Relaxed structures from a DFT study of P at the Σ3 (112)[1-10] symmetric tilt grain boundary in bcc Mo

They can include metastable forms and reference structures, such as a clean host or a free molecule. Learned potentials proposed many of the starting structures, and made any amorphous part.

A periodic cell (119 Mo and 1 P atoms), relaxed in r2SCAN with the first 18 atoms held:
120
Lattice="8.9117 0 0 4.4559 8.186 0 0 0 25.8702" pbc="T T T"
Mo 2.228 0.467 0
Mo 6.684 0.467 0
Mo 2.228 3.196 0
Mo 6.684 3.196 0
Mo 6.684 5.924 0
Mo 11.14 5.924 0
Mo 4.456 2.271 1.358
Mo 8.912 2.271 1.358
Mo 4.456 5 1.358
Mo 8.912 5 1.358
Mo 4.456 7.728 1.358
Mo 8.912 7.728 1.358
Mo 4.456 2.271 24.513
Mo 8.912 2.271 24.513
Mo 4.456 5 24.513
Mo 8.912 5 24.513
Mo 4.456 7.728 24.513
Mo 8.912 7.728 24.513
Mo 2.227 1.371 2.616
Mo 6.685 1.371 2.617
Mo 6.685 4.098 2.615
Mo 11.139 4.098 2.616
Mo 6.683 6.829 2.616
Mo 11.14 6.828 2.616
Mo 4.455 0.445 3.904
Mo 8.91 0.447 3.907
Mo 4.455 3.176 3.904
Mo 8.911 3.176 3.904
Mo 4.455 5.902 3.902
Mo 8.911 5.899 3.906
Mo 2.225 2.268 5.187
Mo 6.684 2.269 5.187
Mo 6.683 4.999 5.191
Mo 11.137 5 5.19
Mo 6.682 7.724 5.186
Mo 11.138 7.723 5.186
Mo 4.455 1.363 6.479
Mo 8.911 1.361 6.47
Mo 4.455 4.089 6.482
Mo 8.911 4.084 6.494
Mo 4.455 6.822 6.471
Mo 8.911 6.821 6.479
Mo 2.234 0.459 7.772
Mo 6.678 0.458 7.771
Mo 2.227 3.185 7.767
Mo 6.685 3.184 7.769
Mo 6.684 5.913 7.769
Mo 11.14 5.912 7.77
Mo 4.456 2.281 9.047
Mo 4.455 5.001 9.043
Mo 8.911 2.277 9.062
Mo 8.911 5.024 9.066
Mo 4.455 7.736 9.053
Mo 8.912 7.735 9.05
Mo 2.219 1.349 10.34
Mo 6.691 1.349 10.341
Mo 2.223 4.078 10.339
Mo 6.686 4.078 10.338
Mo 6.67 6.809 10.345
Mo 11.15 6.808 10.348
P 8.912 0.458 11.463
Mo 4.453 0.448 11.573
Mo 8.908 3.135 11.593
Mo 4.452 3.21 11.57
Mo 4.453 5.924 11.571
Mo 8.91 5.898 11.589
Mo 2.26 2.275 12.938
Mo 6.641 2.273 12.935
Mo 6.677 4.992 12.942
Mo 11.136 4.991 12.944
Mo 6.661 7.721 12.917
Mo 11.152 7.721 12.917
Mo 8.907 0.475 14.14
Mo 4.451 0.451 14.277
Mo 4.451 3.176 14.281
Mo 8.907 3.226 14.289
Mo 4.451 5.902 14.303
Mo 8.907 5.952 14.284
Mo 2.215 1.368 15.533
Mo 6.689 1.368 15.533
Mo 6.684 4.1 15.546
Mo 11.132 4.1 15.546
Mo 6.669 6.831 15.526
Mo 11.146 6.832 15.528
Mo 4.453 2.282 16.813
Mo 8.909 2.274 16.793
Mo 4.454 5.012 16.828
Mo 8.909 5.026 16.824
Mo 4.453 7.747 16.79
Mo 8.91 7.75 16.818
Mo 2.224 0.466 18.096
Mo 6.684 0.466 18.097
Mo 2.221 3.194 18.103
Mo 6.686 3.194 18.103
Mo 6.677 5.926 18.102
Mo 11.141 5.926 18.102
Mo 4.454 1.371 19.393
Mo 8.91 1.365 19.389
Mo 4.454 4.097 19.391
Mo 8.909 4.094 19.386
Mo 4.454 6.829 19.392
Mo 8.909 6.829 19.395
Mo 2.223 2.274 20.684
Mo 6.683 2.275 20.684
Mo 6.683 5.005 20.687
Mo 11.137 5.006 20.687
Mo 6.681 7.733 20.685
Mo 11.138 7.732 20.685
Mo 4.454 0.451 21.966
Mo 8.91 0.451 21.965
Mo 4.454 3.179 21.968
Mo 8.91 3.178 21.966
Mo 4.454 5.906 21.966
Mo 8.91 5.905 21.967
Mo 2.228 1.373 23.255
Mo 6.684 1.373 23.255
Mo 6.683 4.101 23.255
Mo 11.139 4.101 23.255
Mo 6.684 6.831 23.255
Mo 11.139 6.831 23.256

A periodic cell (119 Mo and 1 P atoms), relaxed in r2SCAN with the first 18 atoms held:
120
Lattice="8.9117 0 0 4.4559 8.186 0 0 0 25.8702" pbc="T T T"
Mo 2.228 0.467 0
Mo 6.684 0.467 0
Mo 2.228 3.196 0
Mo 6.684 3.196 0
Mo 6.684 5.924 0
Mo 11.14 5.924 0
Mo 4.456 2.271 1.358
Mo 8.912 2.271 1.358
Mo 4.456 5 1.358
Mo 8.912 5 1.358
Mo 4.456 7.728 1.358
Mo 8.912 7.728 1.358
Mo 4.456 2.271 24.513
Mo 8.912 2.271 24.513
Mo 4.456 5 24.513
Mo 8.912 5 24.513
Mo 4.456 7.728 24.513
Mo 8.912 7.728 24.513
Mo 2.227 1.373 2.619
Mo 6.683 1.376 2.617
Mo 6.683 4.105 2.616
Mo 11.139 4.104 2.619
Mo 6.683 6.831 2.613
Mo 11.139 6.829 2.622
Mo 4.453 0.453 3.905
Mo 8.912 0.453 3.904
Mo 4.452 3.183 3.902
Mo 8.913 3.183 3.902
Mo 4.455 5.915 3.905
Mo 8.909 5.914 3.905
Mo 2.225 2.276 5.178
Mo 6.681 2.278 5.188
Mo 6.681 5.006 5.192
Mo 11.137 4.998 5.202
Mo 6.682 7.739 5.191
Mo 11.137 7.735 5.184
Mo 4.46 1.378 6.473
Mo 8.904 1.378 6.473
Mo 4.45 4.109 6.47
Mo 8.914 4.109 6.471
Mo 4.452 6.832 6.475
Mo 8.912 6.832 6.474
Mo 2.225 0.473 7.76
Mo 6.683 0.467 7.765
Mo 2.227 3.194 7.78
Mo 6.682 3.2 7.77
Mo 6.682 5.922 7.767
Mo 11.138 5.95 7.779
Mo 4.458 2.298 9.032
Mo 8.905 2.299 9.032
Mo 4.456 5.021 9.046
Mo 8.906 5.021 9.046
Mo 4.466 7.757 9.052
Mo 8.896 7.757 9.05
P 2.224 1.362 10.318
Mo 6.679 1.363 10.328
Mo 6.679 4.096 10.327
Mo 11.135 4.099 10.32
Mo 6.679 6.83 10.325
Mo 11.136 6.819 10.336
Mo 4.436 0.468 11.553
Mo 8.918 0.467 11.553
Mo 4.439 3.187 11.562
Mo 8.915 3.185 11.563
Mo 4.449 5.929 11.585
Mo 8.906 5.93 11.583
Mo 2.221 2.252 12.891
Mo 6.675 2.253 12.929
Mo 6.675 4.956 12.923
Mo 11.13 4.981 12.937
Mo 11.132 7.722 12.924
Mo 6.675 7.682 12.953
Mo 4.446 0.443 14.268
Mo 8.906 0.445 14.267
Mo 4.445 3.171 14.28
Mo 8.907 3.172 14.281
Mo 4.437 5.894 14.291
Mo 8.915 5.894 14.291
Mo 2.222 1.348 15.528
Mo 6.677 1.343 15.531
Mo 2.221 4.064 15.534
Mo 6.677 4.071 15.539
Mo 6.677 6.81 15.516
Mo 11.133 6.806 15.54
Mo 4.45 2.269 16.82
Mo 8.908 2.27 16.82
Mo 4.453 5.001 16.824
Mo 8.904 5.001 16.824
Mo 4.454 7.732 16.819
Mo 8.904 7.731 16.82
Mo 2.224 0.447 18.101
Mo 6.679 0.449 18.104
Mo 2.223 3.176 18.102
Mo 6.679 3.177 18.105
Mo 6.679 5.905 18.108
Mo 11.135 5.905 18.102
Mo 4.451 1.357 19.396
Mo 8.908 1.357 19.396
Mo 4.451 4.085 19.395
Mo 8.909 4.086 19.395
Mo 4.452 6.816 19.396
Mo 8.908 6.815 19.396
Mo 2.224 2.265 20.687
Mo 6.681 2.267 20.687
Mo 6.68 4.996 20.686
Mo 11.136 4.995 20.688
Mo 6.68 7.724 20.687
Mo 11.136 7.723 20.687
Mo 4.453 0.444 21.969
Mo 8.909 0.444 21.97
Mo 4.454 3.173 21.969
Mo 8.908 3.173 21.969
Mo 4.454 5.901 21.968
Mo 8.909 5.901 21.969
Mo 2.227 1.37 23.256
Mo 6.683 1.369 23.256
Mo 6.683 4.097 23.258
Mo 11.139 4.098 23.257
Mo 6.683 6.826 23.256
Mo 11.139 6.827 23.256

A periodic cell (119 Mo and 1 P atoms), relaxed in r2SCAN with the first 18 atoms held:
120
Lattice="8.9117 0 0 4.4559 8.186 0 0 0 25.8702" pbc="T T T"
Mo 2.228 0.467 0
Mo 6.684 0.467 0
Mo 2.228 3.196 0
Mo 6.684 3.196 0
Mo 6.684 5.924 0
Mo 11.14 5.924 0
Mo 4.456 2.271 1.358
Mo 8.912 2.271 1.358
Mo 4.456 5 1.358
Mo 8.912 5 1.358
Mo 4.456 7.728 1.358
Mo 8.912 7.728 1.358
Mo 4.456 2.271 24.513
Mo 8.912 2.271 24.513
Mo 4.456 5 24.513
Mo 8.912 5 24.513
Mo 4.456 7.728 24.513
Mo 8.912 7.728 24.513
Mo 2.228 1.373 2.616
Mo 6.683 1.372 2.616
Mo 6.682 4.102 2.615
Mo 11.139 4.101 2.614
Mo 6.684 6.831 2.615
Mo 11.139 6.83 2.615
Mo 4.453 0.45 3.903
Mo 8.91 0.449 3.902
Mo 4.454 3.178 3.904
Mo 8.91 3.178 3.903
Mo 4.453 5.906 3.903
Mo 8.911 5.905 3.902
Mo 2.224 2.272 5.186
Mo 6.681 2.274 5.187
Mo 6.681 5.004 5.185
Mo 11.137 5.002 5.188
Mo 6.681 7.73 5.184
Mo 11.136 7.73 5.187
Mo 4.454 1.368 6.48
Mo 8.909 1.368 6.479
Mo 4.453 4.097 6.476
Mo 8.91 4.098 6.477
Mo 4.457 6.83 6.477
Mo 8.907 6.829 6.478
Mo 2.226 0.467 7.77
Mo 6.682 0.463 7.768
Mo 2.226 3.186 7.766
Mo 6.681 3.195 7.771
Mo 6.682 5.919 7.775
Mo 11.138 5.92 7.778
Mo 4.457 2.288 9.049
Mo 8.906 2.288 9.049
Mo 4.454 5.019 9.046
Mo 8.908 5.018 9.046
Mo 4.459 7.748 9.058
Mo 8.902 7.75 9.057
Mo 6.68 1.368 10.34
Mo 6.679 4.086 10.341
Mo 11.135 4.1 10.31
Mo 6.68 6.821 10.336
Mo 11.136 6.83 10.341
Mo 2.222 1.385 10.386
Mo 4.458 0.454 11.596
Mo 8.898 0.455 11.595
Mo 4.429 3.17 11.586
Mo 8.928 3.173 11.588
Mo 4.446 5.91 11.587
Mo 8.911 5.909 11.586
P 2.221 2.238 12.937
Mo 6.677 2.251 12.939
Mo 11.132 4.922 12.938
Mo 6.675 5.001 12.938
Mo 6.676 7.735 12.938
Mo 11.135 7.693 12.938
Mo 4.458 0.442 14.277
Mo 8.896 0.442 14.278
Mo 4.428 3.158 14.284
Mo 8.927 3.158 14.282
Mo 4.445 5.897 14.283
Mo 8.909 5.898 14.284
Mo 2.221 1.377 15.488
Mo 6.678 1.36 15.534
Mo 6.678 4.079 15.532
Mo 6.678 6.813 15.538
Mo 11.134 6.821 15.533
Mo 11.133 4.09 15.561
Mo 4.456 2.28 16.823
Mo 8.904 2.279 16.824
Mo 4.452 5.011 16.826
Mo 8.907 5.01 16.825
Mo 4.458 7.74 16.815
Mo 8.901 7.741 16.815
Mo 2.225 0.46 18.102
Mo 6.681 0.455 18.104
Mo 2.225 3.178 18.106
Mo 6.68 3.188 18.101
Mo 6.681 5.912 18.098
Mo 11.136 5.912 18.092
Mo 4.454 1.363 19.392
Mo 8.909 1.362 19.392
Mo 4.452 4.092 19.395
Mo 8.909 4.091 19.395
Mo 4.456 6.824 19.394
Mo 8.906 6.823 19.394
Mo 2.224 2.268 20.686
Mo 6.681 2.271 20.686
Mo 6.681 5 20.687
Mo 11.137 4.999 20.684
Mo 6.681 7.726 20.688
Mo 11.136 7.727 20.685
Mo 4.453 0.446 21.968
Mo 8.91 0.445 21.969
Mo 4.454 3.175 21.968
Mo 8.909 3.175 21.968
Mo 4.453 5.903 21.968
Mo 8.911 5.902 21.969
Mo 2.227 1.371 23.256
Mo 6.683 1.37 23.255
Mo 6.683 4.1 23.256
Mo 11.139 4.099 23.256
Mo 6.684 6.829 23.255
Mo 11.139 6.828 23.256

A periodic cell (120 Mo and 1 P atoms), relaxed in r2SCAN with the first 18 atoms held:
121
Lattice="8.9117 0 0 4.4559 8.186 0 0 0 25.8702" pbc="T T T"
Mo 2.228 0.467 0
Mo 6.684 0.467 0
Mo 2.228 3.196 0
Mo 6.684 3.196 0
Mo 6.684 5.924 0
Mo 11.14 5.924 0
Mo 4.456 2.271 1.358
Mo 8.912 2.271 1.358
Mo 4.456 5 1.358
Mo 8.912 5 1.358
Mo 4.456 7.728 1.358
Mo 8.912 7.728 1.358
Mo 4.456 2.271 24.513
Mo 8.912 2.271 24.513
Mo 4.456 5 24.513
Mo 8.912 5 24.513
Mo 4.456 7.728 24.513
Mo 8.912 7.728 24.513
Mo 2.227 1.37 2.6
Mo 6.682 1.37 2.601
Mo 6.684 4.098 2.6
Mo 11.139 4.099 2.599
Mo 6.684 6.827 2.599
Mo 11.139 6.829 2.601
Mo 4.454 0.443 3.882
Mo 8.91 0.445 3.878
Mo 4.454 3.172 3.882
Mo 8.908 3.171 3.884
Mo 4.454 5.904 3.881
Mo 8.91 5.901 3.881
Mo 2.224 2.265 5.154
Mo 6.682 2.263 5.157
Mo 6.683 4.993 5.152
Mo 11.135 4.995 5.154
Mo 6.682 7.722 5.153
Mo 11.137 7.722 5.159
Mo 4.454 1.358 6.438
Mo 8.91 1.355 6.442
Mo 4.449 4.087 6.425
Mo 8.914 4.091 6.441
Mo 4.452 6.819 6.43
Mo 8.914 6.819 6.44
Mo 6.681 0.448 7.741
Mo 2.222 0.452 7.715
Mo 2.22 3.18 7.72
Mo 6.69 3.174 7.719
Mo 6.689 5.905 7.713
Mo 11.138 5.914 7.744
Mo 4.458 4.97 8.931
Mo 4.446 2.279 8.989
Mo 8.913 2.282 8.989
Mo 8.924 5.013 9.008
Mo 4.442 7.72 9.003
Mo 8.904 7.734 9.002
Mo 2.187 1.377 10.27
Mo 6.65 1.367 10.292
Mo 6.726 4.048 10.27
Mo 11.133 4.095 10.305
Mo 6.699 6.822 10.256
Mo 11.142 6.823 10.339
Mo 4.632 5.721 11.359
Mo 4.279 0.525 11.517
Mo 8.871 0.555 11.49
Mo 4.434 3.161 11.563
Mo 8.906 3.228 11.559
Mo 8.897 5.926 11.555
Mo 2.149 2.259 12.937
Mo 6.65 2.353 12.937
Mo 6.753 4.983 12.938
Mo 11.14 5.013 12.937
P 12.606 7.018 12.933
Mo 6.578 7.668 12.937
Mo 10.589 7.943 12.94
Mo 4.433 3.16 14.309
Mo 8.905 3.225 14.313
Mo 8.896 5.923 14.318
Mo 4.276 0.522 14.356
Mo 8.87 0.55 14.384
Mo 4.627 5.721 14.512
Mo 11.139 6.823 15.535
Mo 2.185 1.376 15.603
Mo 6.648 1.366 15.581
Mo 6.724 4.047 15.603
Mo 11.131 4.093 15.568
Mo 6.695 6.82 15.616
Mo 4.445 2.276 16.884
Mo 8.911 2.28 16.883
Mo 4.456 4.968 16.94
Mo 8.922 5.011 16.864
Mo 4.441 7.718 16.869
Mo 8.902 7.732 16.871
Mo 6.681 0.446 18.131
Mo 11.136 5.912 18.129
Mo 2.221 0.451 18.156
Mo 2.218 3.178 18.152
Mo 6.688 3.172 18.152
Mo 6.687 5.903 18.159
Mo 4.453 1.356 19.433
Mo 8.908 1.354 19.43
Mo 4.448 4.087 19.446
Mo 8.912 4.089 19.431
Mo 4.451 6.818 19.441
Mo 8.913 6.816 19.432
Mo 2.224 2.265 20.718
Mo 6.681 2.263 20.715
Mo 6.682 4.992 20.72
Mo 11.135 4.995 20.718
Mo 6.682 7.723 20.719
Mo 11.136 7.722 20.713
Mo 4.454 0.442 21.989
Mo 8.909 0.444 21.992
Mo 4.453 3.171 21.989
Mo 8.909 3.17 21.988
Mo 4.453 5.903 21.99
Mo 8.909 5.9 21.99
Mo 2.227 1.369 23.273
Mo 6.683 1.369 23.27
Mo 6.683 4.097 23.27
Mo 11.139 4.098 23.272
Mo 6.683 6.826 23.272
Mo 11.139 6.827 23.27

A slab (120 Mo and 1 P atoms), relaxed in r2SCAN with the first 18 atoms held:
121
Lattice="8.9117 0 0 4.4559 8.186 0 0 0 37.14" pbc="T T F"
Mo 4.454 2.361 16.59
Mo 8.91 2.361 16.59
Mo 4.454 5.09 16.59
Mo 8.91 5.09 16.59
Mo 4.454 7.818 16.59
Mo 8.91 7.818 16.59
Mo 2.226 0.507 17.919
Mo 6.682 0.507 17.919
Mo 2.226 3.236 17.919
Mo 6.682 3.236 17.919
Mo 6.682 5.965 17.919
Mo 11.138 5.965 17.919
Mo 4.454 2.205 19.281
Mo 8.91 2.205 19.281
Mo 4.454 4.934 19.281
Mo 8.91 4.934 19.281
Mo 4.454 7.663 19.281
Mo 8.91 7.663 19.281
Mo 4.453 0.484 6.511
Mo 8.909 0.484 6.511
Mo 4.453 3.213 6.511
Mo 8.909 3.213 6.511
Mo 4.453 5.941 6.511
Mo 8.909 5.942 6.511
Mo 2.225 1.409 7.585
Mo 6.681 1.409 7.585
Mo 6.681 4.138 7.585
Mo 11.136 4.137 7.585
Mo 6.681 6.866 7.585
Mo 11.136 6.866 7.585
Mo 4.454 2.394 8.878
Mo 8.91 2.394 8.878
Mo 4.454 5.123 8.878
Mo 8.91 5.122 8.878
Mo 4.454 7.851 8.878
Mo 8.91 7.851 8.878
Mo 2.227 0.548 10.158
Mo 6.682 0.548 10.158
Mo 2.227 3.277 10.158
Mo 6.683 3.277 10.158
Mo 6.683 6.006 10.158
Mo 11.138 6.006 10.158
Mo 4.455 1.452 11.486
Mo 8.91 1.452 11.486
Mo 4.455 4.18 11.486
Mo 8.91 4.18 11.486
Mo 4.455 6.909 11.486
Mo 8.91 6.909 11.486
Mo 2.226 2.342 12.752
Mo 6.682 2.342 12.752
Mo 6.682 5.071 12.752
Mo 11.138 5.071 12.752
Mo 6.682 7.8 12.752
Mo 11.138 7.8 12.752
Mo 4.455 0.537 14.034
Mo 8.91 0.537 14.035
Mo 4.454 3.265 14.035
Mo 8.91 3.265 14.034
Mo 4.455 5.994 14.034
Mo 8.91 5.994 14.034
Mo 2.227 1.452 15.311
Mo 6.682 1.452 15.311
Mo 6.682 4.18 15.311
Mo 11.138 4.18 15.311
Mo 6.682 6.909 15.311
Mo 11.138 6.909 15.311
Mo 2.225 1.325 20.534
Mo 6.681 1.325 20.534
Mo 2.225 4.055 20.535
Mo 6.681 4.055 20.535
Mo 6.681 6.783 20.535
Mo 11.137 6.783 20.535
Mo 4.452 0.397 21.832
Mo 8.908 0.397 21.83
Mo 4.452 3.128 21.829
Mo 8.908 3.125 21.832
Mo 4.452 5.856 21.834
Mo 8.907 5.855 21.831
Mo 2.224 2.227 23.103
Mo 6.679 2.227 23.103
Mo 6.678 4.954 23.101
Mo 11.136 4.954 23.101
Mo 6.679 7.683 23.105
Mo 11.136 7.683 23.104
Mo 4.451 1.311 24.391
Mo 8.907 1.301 24.399
Mo 4.451 4.03 24.399
Mo 8.906 4.029 24.396
Mo 4.451 6.761 24.398
Mo 8.907 6.761 24.395
Mo 2.22 0.408 25.663
Mo 6.68 0.408 25.663
Mo 2.221 3.138 25.665
Mo 6.679 3.137 25.665
Mo 6.669 5.861 25.665
Mo 11.143 5.861 25.666
Mo 8.905 7.675 26.949
Mo 4.449 2.231 26.993
Mo 8.905 2.228 26.996
Mo 4.45 4.96 26.997
Mo 8.905 4.962 26.984
Mo 4.449 7.69 27.004
Mo 2.222 1.349 28.255
Mo 6.677 1.35 28.255
Mo 6.686 4.077 28.273
Mo 11.123 4.077 28.273
Mo 6.67 6.811 28.27
Mo 11.141 6.811 28.269
Mo 4.448 0.313 29.48
Mo 8.904 5.816 29.542
Mo 8.904 0.374 29.6
Mo 4.448 3.128 29.581
Mo 8.904 3.106 29.559
Mo 4.447 5.851 29.576
Mo 6.701 4.924 30.646
Mo 11.107 4.923 30.646
Mo 2.254 2.181 30.664
Mo 6.643 2.182 30.664
Mo 6.7 7.629 30.671
Mo 11.107 7.633 30.67
P 4.448 1.519 31.654

A slab (119 Mo and 1 P atoms), relaxed in r2SCAN with the first 18 atoms held:
120
Lattice="8.9117 0 0 4.4559 8.186 0 0 0 37.14" pbc="T T F"
Mo 4.454 2.361 16.59
Mo 8.91 2.361 16.59
Mo 4.454 5.09 16.59
Mo 8.91 5.09 16.59
Mo 4.454 7.818 16.59
Mo 8.91 7.818 16.59
Mo 2.226 0.507 17.919
Mo 6.682 0.507 17.919
Mo 2.226 3.236 17.919
Mo 6.682 3.236 17.919
Mo 6.682 5.965 17.919
Mo 11.138 5.965 17.919
Mo 4.454 2.205 19.281
Mo 8.91 2.205 19.281
Mo 4.454 4.934 19.281
Mo 8.91 4.934 19.281
Mo 4.454 7.663 19.281
Mo 8.91 7.663 19.281
Mo 4.453 0.493 6.513
Mo 4.45 3.187 6.511
Mo 4.451 5.961 6.543
Mo 8.909 5.993 6.521
P 8.908 0.426 6.575
Mo 8.906 3.101 6.56
Mo 2.205 1.416 7.585
Mo 6.699 1.418 7.587
Mo 6.684 4.131 7.583
Mo 11.133 4.13 7.583
Mo 6.655 6.889 7.573
Mo 11.161 6.89 7.575
Mo 8.909 5.144 8.845
Mo 4.453 2.39 8.875
Mo 8.91 2.375 8.895
Mo 4.453 5.102 8.88
Mo 8.909 7.859 8.875
Mo 4.453 7.822 8.953
Mo 6.684 6.007 10.145
Mo 11.135 6.006 10.145
Mo 2.231 0.553 10.163
Mo 6.677 0.553 10.163
Mo 2.224 3.28 10.163
Mo 6.682 3.28 10.164
Mo 4.453 1.448 11.477
Mo 8.91 1.449 11.503
Mo 4.454 4.178 11.476
Mo 8.909 4.177 11.469
Mo 4.454 6.905 11.492
Mo 8.91 6.907 11.483
Mo 2.223 2.342 12.752
Mo 6.683 2.343 12.752
Mo 6.682 5.073 12.755
Mo 11.136 5.073 12.755
Mo 6.683 7.796 12.752
Mo 11.135 7.796 12.751
Mo 4.454 0.536 14.034
Mo 8.909 0.534 14.031
Mo 4.454 3.265 14.036
Mo 8.91 3.267 14.036
Mo 4.454 5.99 14.041
Mo 8.91 5.991 14.032
Mo 2.226 1.451 15.309
Mo 6.682 1.451 15.31
Mo 6.683 4.178 15.313
Mo 11.137 4.178 15.313
Mo 6.682 6.91 15.314
Mo 11.138 6.909 15.314
Mo 2.226 1.326 20.534
Mo 6.683 1.325 20.534
Mo 2.227 4.055 20.534
Mo 6.683 4.055 20.534
Mo 6.683 6.783 20.534
Mo 11.138 6.783 20.534
Mo 4.455 0.399 21.832
Mo 8.911 0.398 21.832
Mo 4.455 3.127 21.832
Mo 8.911 3.127 21.832
Mo 4.455 5.855 21.832
Mo 8.911 5.856 21.832
Mo 2.228 2.228 23.103
Mo 6.684 2.227 23.103
Mo 6.684 4.956 23.103
Mo 11.139 4.956 23.103
Mo 6.684 7.685 23.103
Mo 11.14 7.685 23.103
Mo 4.456 1.304 24.397
Mo 8.912 1.304 24.397
Mo 4.456 4.033 24.397
Mo 8.912 4.033 24.397
Mo 4.456 6.761 24.397
Mo 8.912 6.761 24.397
Mo 2.228 0.409 25.66
Mo 6.684 0.409 25.66
Mo 2.228 3.138 25.66
Mo 6.684 3.138 25.66
Mo 6.684 5.867 25.66
Mo 11.14 5.866 25.66
Mo 4.456 2.236 26.988
Mo 8.912 2.236 26.988
Mo 4.456 4.965 26.988
Mo 8.912 4.965 26.988
Mo 4.456 7.694 26.988
Mo 8.912 7.693 26.988
Mo 2.229 1.353 28.266
Mo 6.684 1.353 28.266
Mo 2.229 4.082 28.266
Mo 6.684 4.082 28.266
Mo 6.684 6.81 28.266
Mo 11.14 6.81 28.266
Mo 4.456 0.369 29.557
Mo 8.912 0.369 29.557
Mo 4.456 3.098 29.558
Mo 8.912 3.098 29.557
Mo 4.456 5.826 29.558
Mo 8.912 5.826 29.557
Mo 2.229 2.175 30.635
Mo 6.684 2.174 30.635
Mo 6.684 4.903 30.635
Mo 11.14 4.902 30.635
Mo 6.684 7.631 30.635
Mo 11.14 7.632 30.635
